Relaxed structures from a DFT study of gaseous RuI4; name: ruthenium tetraiodide

They can include metastable forms and fragments. An ion may have rearranged or come apart. Learned potentials proposed many of the starting structures.

The neutral form of RuI4 (4 I and 1 Ru atoms, singlet), relaxed in ωB97X-D3(BJ):
5
pbc="F F F"
Ru 0 0 0
I 0.586 -2.382 0.132
I 0.101 0.739 -2.34
I 1.587 1.309 1.342
I -2.274 0.334 0.866

The cation of RuI4 (4 I and 1 Ru atoms, charge +1, doublet), relaxed in ωB97X-D3(BJ):
5
pbc="F F F"
Ru 0.001 -0.001 0
I 0.579 -2.344 0.161
I 0.08 0.688 -2.318
I 1.571 1.313 1.288
I -2.231 0.344 0.869

The anion of RuI4 (4 I and 1 Ru atoms, charge -1, sextet), relaxed in ωB97X-D3(BJ):
5
pbc="F F F"
Ru 0.001 0.002 0.002
I 0.649 -2.519 0.229
I 0.001 0.672 -2.523
I 1.733 1.471 1.292
I -2.384 0.374 1.001
